Relaxed structures: F-43m GaP(110) on I-42d MgGeP2(100)

6 cells of GaP(110) on 2 of MgGeP2(100), with [001] along [001]; the film is strained by −0.3% and −2.6% in the plane and +1.2% along its normal. The learned potential PET-MAD placed the film on the substrate, for up to three pairs of terminations. DFT then relaxed up to 6 Å on each side of the interface, with the rest of the substrate held and the rest of the film rigid, and the same atoms of each slab alone.

The interface (60 Ga, 28 Ge, 28 Mg and 116 P atoms), relaxed in r2SCAN+rVV10:
232
Lattice="0 10.5878 0 -11.4915 0 0 0 0 53.76" pbc="T T F"
P -7.592 5.692 7.347
P -1.846 5.692 7.347
P -9.252 4.255 7.528
P -3.507 4.255 7.528
Ge -8.159 2.536 8.784
Ge -2.413 2.536 8.784
Ge -11.457 5.057 8.84
Ge -5.711 5.057 8.84
Mg -8.315 7.465 8.976
Mg -2.57 7.465 8.976
Mg -6.227 0.74 9.196
Mg -0.481 0.74 9.196
P -9.763 1.377 10.14
P -4.017 1.377 10.14
P -10.331 6.672 10.146
P -4.585 6.672 10.146
P -6.992 3.845 10.338
P -1.246 3.845 10.338
P -7.185 9.283 10.357
P -1.44 9.283 10.357
Mg -8.643 5.29 11.647
Mg -2.897 5.29 11.647
Ge -11.488 7.956 11.682
Ge -5.742 7.956 11.682
Ge -8.653 10.586 11.659
Ge -2.907 10.586 11.659
Mg -11.322 2.516 11.811
Mg -5.577 2.516 11.811
P -10.055 9.264 12.949
P -4.309 9.264 12.949
P -7.356 1.323 13.122
P -1.61 1.323 13.122
P -7.009 6.617 13.122
P -1.263 6.617 13.122
P -10.055 3.97 13.295
P -4.309 3.97 13.295
Mg -5.746 0 14.558
Mg 0 0 14.558
Ge -8.619 2.647 14.558
Ge -2.873 2.647 14.558
Ge -5.746 5.294 14.558
Ge 0 5.294 14.558
Mg -8.619 7.941 14.558
Mg -2.873 7.941 14.558
P -7.182 3.97 15.822
P -1.436 3.97 15.822
P -9.882 1.323 15.995
P -4.136 1.323 15.995
P -10.228 6.617 15.995
P -4.483 6.617 15.995
P -7.182 9.264 16.168
P -1.436 9.264 16.168
Ge -8.619 0 17.431
Ge -2.873 0 17.431
Mg -5.746 2.647 17.431
Mg 0 2.647 17.431
Mg -8.619 5.294 17.431
Mg -2.873 5.294 17.431
Ge -5.746 7.941 17.431
Ge 0 7.941 17.431
P -10.055 9.264 18.694
P -4.309 9.264 18.694
P -7.356 1.323 18.868
P -1.61 1.323 18.868
P -7.009 6.617 18.868
P -1.263 6.617 18.868
P -10.055 3.97 19.041
P -4.309 3.97 19.041
Mg -5.746 0 20.304
Mg 0 0 20.304
Ge -8.619 2.647 20.304
Ge -2.873 2.647 20.304
Ge -5.746 5.294 20.304
Ge 0 5.294 20.304
Mg -8.619 7.941 20.304
Mg -2.873 7.941 20.304
P -7.182 3.97 21.567
P -1.436 3.97 21.567
P -9.882 1.323 21.741
P -4.136 1.323 21.741
P -10.228 6.617 21.741
P -4.483 6.617 21.741
P -7.194 9.313 21.909
P -1.485 9.383 21.882
Mg -8.807 5.075 23.042
Ge -11.468 8.082 23.044
Mg -2.928 5.223 23.132
Ge -5.8 7.923 23.142
Ge -8.591 0.075 23.202
Mg -0.133 2.479 23.23
Ge -2.927 0.01 23.266
Mg -5.784 2.606 23.322
P -7.219 6.462 24.274
P -1.328 6.783 24.369
P -9.978 9.299 24.409
P -4.315 9.139 24.511
P -10.139 3.863 24.749
P -7.435 1.226 24.919
P -1.624 1.169 24.855
P -4.283 3.994 24.997
Ge -11.34 5.603 25.677
Ge -6.036 5.297 25.922
Mg -3.355 7.06 25.903
Mg -8.304 7.982 25.975
Mg -0.371 9.697 26.089
Ge -9.049 2.47 26.294
Mg -5.892 10.079 26.311
Ge -2.749 2.719 26.4
P -10.548 7.404 26.863
P -1.619 4.829 26.958
P -5.696 7.388 27.009
P -7.285 3.667 27.349
Ga -10.039 1.168 28.444
P -8.181 10.296 28.424
P -0.633 10.586 28.448
P -4.554 10.562 28.487
Ga -2.628 1.311 28.564
P -4.437 4.815 28.774
P -8.131 5.064 28.829
Ga -10.206 6.308 28.796
Ga -6.473 1.272 28.899
P -0.702 5.02 28.947
Ga -6.141 6.371 29.031
Ga -2.689 6.135 29.334
Ga -0.547 9.25 30.444
Ga -8.261 9.171 30.517
Ga -4.513 9.283 30.532
P -10.121 2.381 30.565
P -10.174 7.787 30.616
P -2.544 7.984 30.642
P -2.567 2.358 30.699
P -6.382 2.496 30.835
Ga -0.615 3.576 30.763
Ga -8.288 3.797 30.786
Ga -4.42 3.753 30.802
P -6.343 7.854 30.756
Ga -2.508 1.105 32.647
Ga -10.17 1.152 32.591
P -0.61 5.119 32.572
P -8.289 5.182 32.646
P -4.421 5.169 32.649
Ga -10.209 6.513 32.598
Ga -6.346 6.488 32.641
Ga -2.51 6.528 32.587
P -8.285 10.376 32.577
P -4.445 10.415 32.607
P -0.58 10.383 32.559
Ga -6.378 1.107 32.685
P -10.184 2.49 34.559
P -6.354 2.49 34.559
P -2.523 2.49 34.559
Ga -8.269 3.824 34.559
Ga -4.439 3.824 34.559
Ga -0.608 3.824 34.559
P -10.184 7.784 34.559
P -6.354 7.784 34.559
P -2.523 7.784 34.559
Ga -8.269 9.118 34.559
Ga -4.439 9.118 34.559
Ga -0.608 9.118 34.559
Ga -10.184 1.177 36.502
Ga -6.354 1.177 36.502
Ga -2.523 1.177 36.502
P -8.269 5.137 36.502
P -4.438 5.137 36.502
P -0.608 5.137 36.502
Ga -10.184 6.471 36.502
Ga -6.354 6.471 36.502
Ga -2.523 6.471 36.502
P -8.269 10.43 36.502
P -4.438 10.43 36.502
P -0.608 10.43 36.502
P -10.184 2.49 38.446
P -6.354 2.49 38.446
P -2.523 2.49 38.446
Ga -8.269 3.824 38.446
Ga -4.439 3.824 38.446
Ga -0.608 3.824 38.446
P -10.184 7.784 38.446
P -6.354 7.784 38.446
P -2.523 7.784 38.446
Ga -8.269 9.118 38.446
Ga -4.439 9.118 38.446
Ga -0.608 9.118 38.446
Ga -10.184 1.177 40.39
Ga -6.354 1.177 40.39
Ga -2.523 1.177 40.39
P -8.269 5.137 40.39
P -4.438 5.137 40.39
P -0.608 5.137 40.39
Ga -10.184 6.471 40.39
Ga -6.354 6.471 40.39
Ga -2.523 6.471 40.39
P -8.269 10.43 40.39
P -4.438 10.43 40.39
P -0.608 10.43 40.39
P -10.185 2.466 42.348
P -6.355 2.466 42.348
P -2.525 2.466 42.348
Ga -8.269 3.806 42.305
Ga -4.438 3.806 42.305
Ga -0.608 3.806 42.305
P -10.185 7.76 42.348
P -6.355 7.76 42.348
P -2.525 7.76 42.348
Ga -8.269 9.1 42.305
Ga -4.438 9.1 42.305
Ga -0.608 9.1 42.305
P -8.27 5.136 44.246
P -4.44 5.136 44.246
P -0.609 5.136 44.246
P -8.27 10.43 44.246
P -4.44 10.43 44.246
P -0.609 10.43 44.246
Ga -10.184 1.18 44.349
Ga -6.354 1.18 44.349
Ga -2.523 1.18 44.349
Ga -10.184 6.474 44.349
Ga -6.354 6.474 44.349
Ga -2.523 6.474 44.349
Ga -8.273 3.448 45.828
Ga -4.443 3.448 45.828
Ga -0.612 3.448 45.828
Ga -8.273 8.742 45.828
Ga -4.443 8.742 45.828
Ga -0.612 8.742 45.828
P -10.189 2.317 46.437
P -6.358 2.317 46.437
P -2.528 2.317 46.437
P -10.189 7.611 46.437
P -6.358 7.611 46.437
P -2.528 7.611 46.437

The strained slab of F-43m GaP(110) alone (60 Ga and 60 P atoms), relaxed in r2SCAN+rVV10:
120
Lattice="0 10.5878 0 -11.4915 0 0 0 0 32" pbc="T T F"
P -8.268 4.958 7.027
P -4.436 4.958 7.027
P -0.606 4.957 7.026
P -8.267 10.252 7.027
P -4.436 10.252 7.027
P -0.607 10.251 7.026
Ga -10.183 0.792 7.643
Ga -6.351 0.792 7.644
Ga -2.521 0.793 7.643
Ga -10.183 6.087 7.643
Ga -6.352 6.086 7.644
Ga -2.521 6.087 7.643
Ga -8.266 3.833 9.114
Ga -4.435 3.833 9.114
Ga -0.605 3.832 9.114
Ga -8.266 9.127 9.114
Ga -4.435 9.127 9.114
Ga -0.605 9.126 9.114
P -10.181 2.488 9.214
P -6.35 2.488 9.214
P -2.52 2.489 9.214
P -10.181 7.782 9.214
P -6.35 7.782 9.214
P -2.52 7.782 9.214
P -8.264 5.112 11.118
P -4.434 5.112 11.118
P -0.604 5.112 11.118
P -8.264 10.406 11.118
P -4.434 10.406 11.118
P -0.604 10.406 11.118
Ga -10.18 1.161 11.161
Ga -6.349 1.161 11.161
Ga -2.519 1.161 11.161
Ga -10.18 6.455 11.161
Ga -6.349 6.455 11.161
Ga -2.519 6.455 11.161
P -10.179 2.486 13.083
P -6.348 2.486 13.083
P -2.518 2.486 13.083
Ga -8.264 3.821 13.083
Ga -4.433 3.821 13.083
Ga -0.603 3.821 13.083
P -10.179 7.78 13.083
P -6.348 7.78 13.083
P -2.518 7.78 13.083
Ga -8.264 9.115 13.083
Ga -4.433 9.115 13.083
Ga -0.603 9.115 13.083
Ga -10.179 1.174 15.027
Ga -6.348 1.174 15.027
Ga -2.518 1.174 15.027
P -8.264 5.133 15.027
P -4.433 5.133 15.027
P -0.603 5.133 15.027
Ga -10.179 6.468 15.027
Ga -6.348 6.468 15.027
Ga -2.518 6.468 15.027
P -8.264 10.427 15.027
P -4.433 10.427 15.027
P -0.603 10.427 15.027
P -10.179 2.486 16.97
P -6.348 2.486 16.97
P -2.518 2.486 16.97
Ga -8.264 3.821 16.971
Ga -4.433 3.821 16.971
Ga -0.603 3.821 16.971
P -10.179 7.78 16.97
P -6.348 7.78 16.97
P -2.518 7.78 16.97
Ga -8.264 9.115 16.971
Ga -4.433 9.115 16.971
Ga -0.603 9.115 16.971
Ga -10.179 1.174 18.914
Ga -6.348 1.174 18.914
Ga -2.518 1.174 18.914
P -8.264 5.133 18.914
P -4.433 5.133 18.914
P -0.603 5.133 18.914
Ga -10.179 6.468 18.914
Ga -6.348 6.468 18.914
Ga -2.518 6.468 18.914
P -8.264 10.427 18.914
P -4.433 10.427 18.914
P -0.603 10.427 18.914
Ga -8.263 3.803 20.829
Ga -4.433 3.803 20.829
Ga -0.602 3.803 20.829
Ga -8.263 9.097 20.829
Ga -4.433 9.097 20.829
Ga -0.602 9.097 20.829
P -10.18 2.463 20.872
P -6.35 2.463 20.872
P -2.519 2.463 20.872
P -10.18 7.757 20.872
P -6.35 7.757 20.872
P -2.519 7.757 20.872
P -8.265 5.132 22.77
P -4.434 5.132 22.77
P -0.604 5.132 22.77
P -8.265 10.426 22.77
P -4.434 10.426 22.77
P -0.604 10.426 22.77
Ga -10.179 1.177 22.873
Ga -6.348 1.177 22.873
Ga -2.518 1.177 22.873
Ga -10.179 6.471 22.873
Ga -6.348 6.471 22.873
Ga -2.518 6.471 22.873
Ga -8.268 3.444 24.352
Ga -4.437 3.444 24.352
Ga -0.607 3.444 24.352
Ga -8.268 8.738 24.352
Ga -4.437 8.738 24.352
Ga -0.607 8.738 24.352
P -10.183 2.314 24.961
P -6.353 2.314 24.961
P -2.522 2.314 24.961
P -10.183 7.608 24.961
P -6.353 7.608 24.961
P -2.522 7.608 24.961

The interface (60 Ga, 28 Ge, 28 Mg and 116 P atoms), relaxed in r2SCAN+rVV10:
232
Lattice="0 10.5878 0 -11.4915 0 0 0 0 53.76" pbc="T T F"
P -10.723 8.489 7.317
P -4.978 8.489 7.317
P -6.492 6.987 7.521
P -0.746 6.987 7.521
Mg -8.725 7.796 8.734
Mg -2.979 7.796 8.734
Ge -9.086 3.184 9.007
Ge -3.34 3.184 9.007
Mg -11.207 10.153 9.079
Mg -5.461 10.153 9.079
Ge -5.985 5.594 9.2
Ge -0.24 5.594 9.2
P -7.158 3.839 10.126
P -1.412 3.839 10.126
P -9.797 1.324 10.272
P -4.052 1.324 10.272
P -10.124 6.554 10.522
P -4.378 6.554 10.522
P -7.271 9.187 10.521
P -1.525 9.187 10.521
Mg -11.453 2.579 11.805
Mg -5.707 2.579 11.805
Ge -11.478 7.936 11.831
Ge -5.732 7.936 11.831
Ge -8.606 10.585 11.827
Ge -2.861 10.585 11.827
Mg -8.523 5.184 11.878
Mg -2.777 5.184 11.878
P -10.055 9.264 13.1
P -4.309 9.264 13.1
P -7.356 1.323 13.273
P -1.61 1.323 13.273
P -7.009 6.617 13.273
P -1.263 6.617 13.273
P -10.055 3.97 13.446
P -4.309 3.97 13.446
Mg -5.746 0 14.709
Mg 0 0 14.709
Ge -8.619 2.647 14.709
Ge -2.873 2.647 14.709
Ge -5.746 5.294 14.709
Ge 0 5.294 14.709
Mg -8.619 7.941 14.709
Mg -2.873 7.941 14.709
P -7.182 3.97 15.972
P -1.436 3.97 15.972
P -9.882 1.323 16.146
P -4.136 1.323 16.146
P -10.228 6.617 16.146
P -4.483 6.617 16.146
P -7.182 9.264 16.319
P -1.436 9.264 16.319
Ge -8.619 0 17.582
Ge -2.873 0 17.582
Mg -5.746 2.647 17.582
Mg 0 2.647 17.582
Mg -8.619 5.294 17.582
Mg -2.873 5.294 17.582
Ge -5.746 7.941 17.582
Ge 0 7.941 17.582
P -10.055 9.264 18.845
P -4.309 9.264 18.845
P -7.356 1.323 19.019
P -1.61 1.323 19.019
P -7.009 6.617 19.019
P -1.263 6.617 19.019
P -10.055 3.97 19.192
P -4.309 3.97 19.192
Mg -5.746 0 20.455
Mg 0 0 20.455
Ge -8.619 2.647 20.455
Ge -2.873 2.647 20.455
Ge -5.746 5.294 20.455
Ge 0 5.294 20.455
Mg -8.619 7.941 20.455
Mg -2.873 7.941 20.455
P -7.182 3.97 21.718
P -1.436 3.97 21.718
P -9.882 1.323 21.891
P -4.136 1.323 21.891
P -10.228 6.617 21.891
P -4.483 6.617 21.891
P -7.261 9.365 21.996
P -1.469 9.251 22.103
Mg -5.482 2.915 23.249
Ge -5.813 8.017 23.173
Mg -8.797 5.123 23.342
Mg -2.798 5.361 23.294
Ge -11.395 8.042 23.32
Ge -8.567 0.138 23.368
Mg -0.054 2.529 23.448
Ge -2.906 10.556 23.411
P -7.234 6.754 24.441
P -7.024 1.445 24.544
P -4.394 9.136 24.606
P -10.093 9.445 24.659
P -1.86 1.409 24.925
P -1.042 6.573 24.948
P -4.213 4.29 25.05
P -9.921 3.629 25.229
Ge -6.321 5.075 25.715
Mg -3.608 7.093 25.936
Mg -8.318 8.323 26.03
Ge -3.715 2.216 26.199
Ge -7.815 2.938 26.156
Mg -0.434 10.363 26.195
Mg -5.6 0.154 26.305
Ge -11.14 5.256 26.36
P -1.296 7.973 26.638
P -8.056 0.045 27.05
P -5.475 6.38 27.506
P -9.574 6.549 27.488
Ga -2.922 3.211 28.329
P -0.954 4.606 28.4
Ga -6.931 3.292 28.514
P -4.624 9.776 28.55
P -4.933 4.627 28.743
Ga -2.615 8.565 28.691
P -0.662 9.901 28.711
P -8.774 4.914 28.78
Ga -6.342 8.238 28.943
Ga -10.395 8.347 28.932
P -8.348 9.522 28.875
Ga -10.585 3.501 29.138
Ga -4.695 0.551 30.47
P -6.663 1.928 30.502
P -2.82 1.99 30.476
Ga -0.921 0.6 30.618
Ga -0.905 5.814 30.612
P -2.808 7.142 30.597
Ga -8.467 0.462 30.651
P -10.415 1.84 30.691
Ga -4.709 5.746 30.796
Ga -8.574 5.928 30.891
P -6.578 7.101 30.924
P -10.52 7.162 30.894
P -4.707 9.907 32.55
Ga -6.615 3.13 32.566
Ga -2.784 3.115 32.568
Ga -10.461 3.181 32.644
P -0.899 4.495 32.582
Ga -2.824 8.482 32.582
P -0.943 9.887 32.601
P -4.685 4.443 32.688
P -8.528 4.467 32.675
Ga -10.522 8.569 32.71
Ga -6.604 8.562 32.703
P -8.558 9.838 32.652
Ga -8.551 0.543 34.572
Ga -4.72 0.543 34.572
Ga -0.89 0.543 34.572
P -10.466 1.878 34.572
P -6.635 1.878 34.572
P -2.805 1.878 34.572
Ga -8.551 5.837 34.572
Ga -4.72 5.837 34.572
Ga -0.89 5.837 34.572
P -10.466 7.172 34.572
P -6.635 7.172 34.572
P -2.805 7.172 34.572
Ga -10.466 3.19 36.516
Ga -6.636 3.19 36.516
Ga -2.805 3.19 36.516
P -8.551 4.525 36.516
P -4.72 4.525 36.516
P -0.89 4.525 36.516
Ga -10.466 8.484 36.516
Ga -6.636 8.484 36.516
Ga -2.805 8.484 36.516
P -8.551 9.819 36.516
P -4.72 9.819 36.516
P -0.89 9.819 36.516
Ga -8.551 0.543 38.46
Ga -4.72 0.543 38.46
Ga -0.89 0.543 38.46
P -10.466 1.878 38.459
P -6.635 1.878 38.459
P -2.805 1.878 38.459
Ga -8.551 5.837 38.46
Ga -4.72 5.837 38.46
Ga -0.89 5.837 38.46
P -10.466 7.172 38.459
P -6.635 7.172 38.459
P -2.805 7.172 38.459
Ga -10.466 3.19 40.403
Ga -6.636 3.19 40.403
Ga -2.805 3.19 40.403
P -8.551 4.525 40.403
P -4.72 4.525 40.403
P -0.89 4.525 40.403
Ga -10.466 8.484 40.403
Ga -6.636 8.484 40.403
Ga -2.805 8.484 40.403
P -8.551 9.819 40.403
P -4.72 9.819 40.403
P -0.89 9.819 40.403
Ga -8.55 0.561 42.318
Ga -4.72 0.561 42.318
Ga -0.889 0.561 42.318
Ga -8.55 5.855 42.318
Ga -4.72 5.855 42.318
Ga -0.889 5.855 42.318
P -10.467 1.901 42.361
P -6.637 1.901 42.361
P -2.806 1.901 42.361
P -10.467 7.195 42.361
P -6.637 7.195 42.361
P -2.806 7.195 42.361
P -8.552 4.526 44.259
P -4.722 4.526 44.259
P -0.891 4.526 44.259
P -8.552 9.819 44.259
P -4.722 9.819 44.259
P -0.891 9.819 44.259
Ga -10.466 3.187 44.362
Ga -6.635 3.187 44.362
Ga -2.805 3.187 44.362
Ga -10.466 8.481 44.362
Ga -6.635 8.481 44.362
Ga -2.805 8.481 44.362
Ga -8.555 0.92 45.841
Ga -4.724 0.92 45.841
Ga -0.894 0.92 45.841
Ga -8.555 6.214 45.841
Ga -4.724 6.214 45.841
Ga -0.894 6.214 45.841
P -10.47 2.05 46.45
P -6.64 2.05 46.45
P -2.809 2.05 46.45
P -10.47 7.344 46.45
P -6.64 7.344 46.45
P -2.809 7.344 46.45
